Relaxed crystal structures

Li2CaGe (Fm-3m), relaxed in PBE:
{"group": "Fm-3m", "cell": {"a": 6.626}, "sites": [["Ge", "4a", 0, 0, 0], ["Ca", "4b", 0.5, 0.5, 0.5], ["Li", "8c", 0.25, 0.25, 0.25]]}

CaGeB3 (Cmmm), relaxed in PBE:
{"group": "Cmmm", "cell": {"a": 4.261, "b": 15.194, "c": 4.175}, "sites": [["Ca", "4j", 0, 0.3766, 0.5], ["Ge", "4i", 0, 0.2151, 0], ["B", "4i", 0, 0.0807, 0], ["B", "4g", 0.2985, 0, 0], ["B", "4k", 0, 0, 0.3003]]}

CaGeB3 (C2/m), relaxed in PBE:
{"group": "C2/m", "cell": {"a": 15.329, "b": 4.159, "c": 4.209, "beta": 91.22}, "sites": [["Ca", "4i", 0.3796, 0, 0.4732], ["Ge", "4i", 0.2147, 0, 0.1138], ["B", "4i", 0.0813, 0, 0.0076], ["B", "4g", 0, 0.2986, 0], ["B", "4i", 0.9998, 0, 0.2984]]}

Ca2Be4Ge3B6 (P4/mmm), relaxed in PBE:
{"group": "P4/mmm", "cell": {"a": 4.086, "c": 11.461}, "sites": [["Ca", "2h", 0.5, 0.5, 0.1703], ["B", "4l", 0.2995, 0, 0], ["B", "2g", 0, 0, 0.1078], ["Ge", "2g", 0, 0, 0.2889], ["Be", "4i", 0, 0.5, 0.3895], ["Ge", "1d", 0.5, 0.5, 0.5]]}

CaBe2GeSi (P4/nmm), relaxed in PBE:
{"group": "P4/nmm", "origin": 2, "cell": {"a": 3.939, "c": 9.861}, "sites": [["Ca", "2c", 0.25, 0.25, 0.2503], ["Be", "2a", 0.75, 0.25, 0], ["Be", "2c", 0.25, 0.25, 0.6305], ["Si", "2b", 0.75, 0.25, 0.5], ["Ge", "2c", 0.25, 0.25, 0.866]]}

CaGeB3 (P2/m), relaxed in PBE:
{"group": "P2/m", "cell": {"a": 15.453, "b": 4.155, "c": 4.221, "beta": 90.5}, "sites": [["Ca", "1f", 0, 0.5, 0.5], ["Ca", "2n", 0.2502, 0.5, 0.5287], ["Ca", "1g", 0.5, 0, 0.5], ["B", "2m", 0.054, 0, 0.0016], ["B", "2m", 0.2143, 0, 0.0077], ["B", "4o", 0.1344, 0.2986, 0.0082], ["B", "2m", 0.1332, 0, 0.3043], ["B", "2m", 0.1333, 0, 0.7077], ["Ge", "2m", 0.346, 0, 0.1172], ["Ge", "2n", 0.4209, 0.5, 0.8909]]}

CaBe2GeSi (I4mm), relaxed in PBE:
{"group": "I4mm", "cell": {"a": 3.987, "c": 9.818}, "sites": [["Ca", "2a", 0, 0, 0], ["Be", "4b", 0, 0.5, 0.2465], ["Ge", "2a", 0, 0, 0.3742], ["Si", "2a", 0, 0, 0.6259]]}

Ca3Ge4B12 (P2/m), relaxed in PBE:
{"group": "P2/m", "cell": {"a": 15.061, "b": 4.133, "c": 4.149, "beta": 95.52}, "sites": [["Ca", "1f", 0, 0.5, 0.5], ["Ca", "2n", 0.2569, 0.5, 0.5736], ["B", "2m", 0.0556, 0, 0.0206], ["B", "2m", 0.2217, 0, 0.0809], ["B", "4o", 0.1387, 0.2987, 0.0475], ["B", "2m", 0.1372, 0, 0.348], ["B", "2m", 0.1378, 0, 0.7497], ["Ge", "2m", 0.3598, 0, 0.0592], ["Ge", "2n", 0.4483, 0.5, 0.2212]]}

CaBeGe (P4/nmm), relaxed in PBE:
{"group": "P4/nmm", "origin": 2, "cell": {"a": 4.077, "c": 6.78}, "sites": [["Be", "2a", 0.75, 0.25, 0], ["Ge", "2c", 0.25, 0.25, 0.1988], ["Ca", "2c", 0.25, 0.25, 0.6833]]}
